Relaxed structures: Al0.4375Ga0.5625As/MgS0.5625Se0.4375 on Ge(110)

Each layer is strained to the substrate's lattice, and an alloy is one quasirandom cell.

A superlattice of the two layers (Al14As32Ga18Mg32S18Se14), relaxed in r2SCAN:
128
Lattice="7.9903 0 0 0 11.3 0 0 0 32.6614" pbc="T T T"
Al 3.992 0.109 1.007
As 1.995 4.321 1.008
As 5.998 4.327 1.026
As 2.007 10.02 1.013
As 5.982 10.023 1.003
Al 0.002 0.07 1.067
Al 0.004 5.703 1.072
Ga 3.994 5.68 1.135
As 0.001 1.563 3.008
As 3.994 1.564 2.986
Al 1.998 2.976 3.03
Ga 5.992 2.975 3.048
As 0 7.225 2.989
As 3.995 7.23 3.021
Al 1.998 8.644 3.018
Al 5.992 8.645 3.009
Ga 3.996 0.149 4.998
Ga 7.989 0.149 5.015
As 1.996 4.387 5.029
As 5.994 4.388 5.041
Ga 0 5.808 5.006
Ga 3.996 5.799 5.024
As 1.998 10.03 5.036
As 5.993 10.029 5.028
As 0.001 1.559 7.022
As 3.994 1.557 7.01
Ga 1.999 2.978 7.029
Ga 5.991 2.974 7.036
As 0.003 7.209 7.019
As 3.991 7.212 7.026
Al 1.996 8.63 7.041
Ga 5.992 8.621 7.03
Al 3.997 0.148 9.019
Al 7.989 0.146 9.024
As 1.995 4.38 9.041
As 5.995 4.381 9.045
Al 0 5.798 9.023
Ga 3.997 5.793 9.025
As 1.998 10.035 9.049
As 5.992 10.034 9.034
As 0.001 1.556 11.026
As 3.995 1.553 11.028
Al 2 2.969 11.046
As 0.001 7.21 11.025
As 3.995 7.21 11.027
Al 5.993 8.622 11.037
Ga 5.991 2.971 11.053
Al 1.998 8.625 11.057
Ga 0.003 0.163 13.04
Ga 3.993 0.163 13.046
As 1.998 4.391 13.047
Ga 0.005 5.814 13.041
Ga 3.99 5.814 13.038
As 5.993 10.041 13.043
As 5.992 4.397 13.054
As 1.998 10.036 13.071
Ga 5.993 8.493 14.933
Ga 1.998 2.892 14.972
Ga 5.992 2.882 14.971
Al 1.998 8.56 15.024
As 0.005 1.512 15.068
As 3.99 1.509 15.078
As 0.017 7.15 15.07
As 3.979 7.151 15.066
S 5.994 4.102 17.034
S 1.998 9.737 17.04
S 1.997 4.105 17.05
Mg 3.997 5.522 17.061
Mg 7.989 5.527 17.072
Se 5.993 9.751 17.089
Mg 0.059 11.243 17.102
Mg 3.937 11.245 17.126
Mg 5.989 2.641 19.008
Mg 2 8.273 19.036
S 0.027 1.306 19.115
Mg 2.001 2.726 19.095
S 0.024 6.854 19.132
S 3.972 6.854 19.113
Mg 5.991 8.204 19.122
S 3.968 1.3 19.151
Se 5.984 4.036 21.143
Mg 0.064 5.494 21.149
Mg 3.932 5.514 21.133
Se 2.015 9.733 21.135
Se 5.975 9.747 21.149
Mg 0.005 11.258 21.135
Mg 3.988 0.018 21.225
S 2.007 4.045 21.159
Se 0.024 1.284 23.303
S 3.97 1.296 23.318
Mg 5.936 2.725 23.328
Mg 2.053 2.797 23.269
Se 0.022 6.844 23.305
Se 3.972 6.846 23.298
Mg 1.996 8.422 23.318
Mg 5.994 8.354 23.263
S 2.007 4.054 25.373
S 5.984 4.058 25.368
Mg 0.003 5.435 25.422
Mg 3.993 5.452 25.424
S 2.012 9.743 25.361
Se 5.977 9.743 25.379
Mg 0.065 11.181 25.422
Mg 3.928 11.239 25.365
Mg 5.986 2.629 27.33
Mg 2.004 8.29 27.32
S 0.025 1.296 27.405
S 3.97 1.28 27.413
Mg 2.005 2.708 27.404
S 0.024 6.854 27.415
S 3.972 6.858 27.411
Mg 5.989 8.219 27.409
S 2.01 4.049 29.446
Se 5.98 4.038 29.44
Mg 0.06 5.494 29.448
Mg 3.935 5.524 29.449
Se 2.011 9.734 29.415
Se 5.977 9.742 29.441
Mg 0.002 11.244 29.426
Mg 3.992 11.297 29.499
Se 0.015 1.308 31.609
S 3.979 1.287 31.633
Mg 2.064 2.836 31.576
Se 0.006 6.909 31.601
Se 3.988 6.908 31.609
Mg 2.004 8.486 31.631
Mg 5.985 8.47 31.637
Mg 5.925 2.777 31.651
